Relaxed surfaces of Ba2LaTaO6 (C2/m)

Miller indices refer to the conventional cell with roughly a = 10.6 Å, b = 6.1 Å, c = 6.2 Å, beta = 125.3°. A slab's termination, or an adsorbate's site, needn't be the most stable one. Unless it was free, the lattice is the bulk crystal's, which may come from another functional.

A (11-1) slab (6 Ba, 3 La, 18 O and 3 Ta atoms), relaxed in r2SCAN with the first 10 atoms held:
30
Lattice="6.0844 0 0 -0.0409 6.1377 0 0 0 27.1392" pbc="T T F"
O 4.886 4.59 12.235
Ta 6.074 0.064 12.545
O 4.439 1.221 12.518
La 3.011 3.133 12.545
O 1.582 5.045 12.572
O 1.136 1.676 12.855
O 5.809 5.97 14.521
Ba 3.034 0.062 14.684
Ba 6.04 3.199 14.742
O 3.224 3.428 14.904
O 1.71 1.771 7.802
La 0.033 0.058 8.132
O 4.445 1.723 8.468
Ta 2.971 3.048 8.455
O 1.622 4.505 8.491
O 4.369 4.477 8.47
Ba 3.086 0.001 10.321
O 2.703 2.764 10.274
Ba 6.037 3.097 10.28
O 0.181 0.269 10.497
O 1.916 1.55 16.632
La 6.041 0.119 16.911
O 4.694 2.115 16.929
Ta 3.014 3.226 16.921
O 1.322 4.303 16.877
O 4.068 4.894 17.183
Ba 2.889 0.35 18.916
O 2.81 2.967 18.86
Ba 0.069 3.102 18.91
O 0.342 0.544 19.15

A (100) slab (6 Ba, 3 La, 18 O and 3 Ta atoms), relaxed in r2SCAN with the first 10 atoms held:
30
Lattice="6.0939 0 0 0 6.1688 0 0 0 27.1109" pbc="T T F"
O 3.047 2.619 12.207
Ba 0 3.099 12.394
Ba 3.047 6.101 12.43
O 0 0.412 12.617
O 1.408 4.733 14.226
O 4.686 4.733 14.226
La 3.047 3.031 14.565
Ta 0 6.116 14.565
O 1.408 1.33 14.904
O 4.686 1.33 14.904
O 0 5.651 7.992
Ba 0 3.191 8.261
O 3.047 3.481 8.293
Ba 3.047 6.001 8.291
O 1.649 1.664 9.912
O 4.445 1.664 9.912
La 0 0.003 10.226
Ta 3.047 3.039 10.211
O 1.645 4.449 10.524
O 4.449 4.449 10.524
O 0 5.717 16.606
O 3.047 3.426 16.843
Ba 3.047 6.166 16.792
Ba 0 2.95 16.863
O 1.678 1.581 18.561
O 4.416 1.581 18.561
Ta 3.047 3.059 18.656
O 1.64 4.319 19.047
O 4.454 4.319 19.047
La 0 6.033 18.967

A (31-1) slab (8 Ba, 4 La, 24 O and 4 Ta atoms), relaxed in r2SCAN with the first 16 atoms held:
40
Lattice="6.1379 0 0 0.1281 8.6703 0 0 0 27.7578" pbc="T T F"
O 3.407 6.686 12.137
Ba 0.046 2.189 12.365
La 3.113 4.328 12.358
Ba 6.18 6.467 12.351
Ta 3.177 8.663 12.358
O 2.819 1.969 12.579
O 1.572 8.356 13.516
O 5.034 4.358 13.774
O 4.345 8.64 13.984
O 1.668 4.642 14.242
O 0.294 2.358 15.179
La 0 0 15.4
Ba 3.067 2.139 15.393
Ta 0.064 4.335 15.4
Ba 3.199 6.532 15.407
O 5.972 6.312 15.621
O 4.039 8.668 8.301
O 1.554 4.453 8.356
La 5.867 0.013 9.2
Ba 2.946 2.124 9.268
O 6.125 2.383 9.329
Ba 3.103 6.515 9.331
Ta 0.123 4.333 9.521
O 5.903 6.28 9.514
O 4.321 4.195 10.234
O 1.836 0.026 10.764
O 1.043 4.324 11.148
O 4.692 0.255 11.23
O 4.559 4.073 16.528
O 2.07 0.004 16.61
O 1.277 4.302 16.994
O 4.93 0.132 17.524
O 3.476 6.718 18.244
Ta 3.118 8.665 18.237
O 3.126 1.945 18.429
Ba 0.138 6.483 18.427
Ba 0.166 2.204 18.49
La 3.384 4.315 18.558
O 1.687 8.545 19.402
O 5.34 4.33 19.457
